Relaxed structures from a DFT study of the aqueous oxidation of the Si-Ge bond of SiH2(GeH3)-GeH3 (a cluster model of SiGe) by peracetic acid with HF; 3 further explicit waters, its parts already together, one-step oxidation

They can include metastable forms and fragments. Learned potentials proposed many of the starting structures.

The reactants' complex (2 C, 1 F, 2 Ge, 19 H, 6 O and 1 Si atoms, singlet), relaxed in B3LYP-D4 in a continuum of water:
31
pbc="F F F"
Ge -0.018 2.492 -1.429
Si 0.356 1.981 0.877
Ge 2.529 1.059 1.286
O -1.443 -2.35 -1.589
O -0.341 -1.824 -2.332
C 0.654 -1.348 -1.551
C 1.819 -0.915 -2.384
O 0.592 -1.302 -0.338
F -3.283 -0.543 1.271
O -1.312 -1.838 1.581
O 0.027 -0.97 3.771
O -3.046 -0.284 -1.407
H 1.267 3.036 -2.086
H -1.119 3.565 -1.574
H -0.467 1.249 -2.221
H -0.706 1.068 1.365
H 0.239 3.247 1.653
H 3.269 0.73 -0.023
H 3.392 2.075 2.069
H 2.459 -0.234 2.127
H -0.706 -1.692 0.816
H 2.639 -1.632 -2.216
H 1.572 -0.884 -3.451
H 2.151 0.072 -2.034
H -3.197 -0.253 -0.434
H -2.401 -1.11 1.421
H -0.817 -1.518 2.383
H -2.071 -1.553 -1.548
H 0.897 -0.656 3.472
H -2.533 0.514 -1.61
H -0.401 -0.179 4.136

The products' complex (2 C, 1 F, 2 Ge, 19 H, 6 O and 1 Si atoms, singlet), relaxed in B3LYP-D4 in a continuum of water:
31
pbc="F F F"
Ge 1.257 -1.97 2.328
Si -0.924 -1.02 2.138
Ge -2.887 -0.169 -0.193
O -1.342 -0.84 0.545
O 1.151 1.551 0.512
C 0.148 2.214 -0.027
C -0.619 3.052 0.952
O -0.124 2.159 -1.227
F 2.352 -2.339 -1.142
O 0.207 0.19 -3.109
O 0.046 -1.945 -1.513
O 2.811 0.335 -1.092
H 1.567 -2.17 3.828
H 2.35 -1.064 1.733
H 1.328 -3.349 1.642
H -0.979 0.295 2.83
H -1.908 -1.912 2.813
H -3.116 1.199 0.46
H -3.991 -1.179 0.153
H -2.58 -0.096 -1.689
H 0.05 -1.18 -2.157
H 0.044 3.841 1.343
H -1.493 3.505 0.471
H -0.932 2.433 1.805
H 0.142 0.916 -2.444
H -0.561 0.311 -3.689
H 1.303 -2.191 -1.277
H 2.713 -0.644 -1.104
H -0.41 -1.592 -0.707
H 1.713 1.05 -0.171
H 2.685 0.609 -2.014
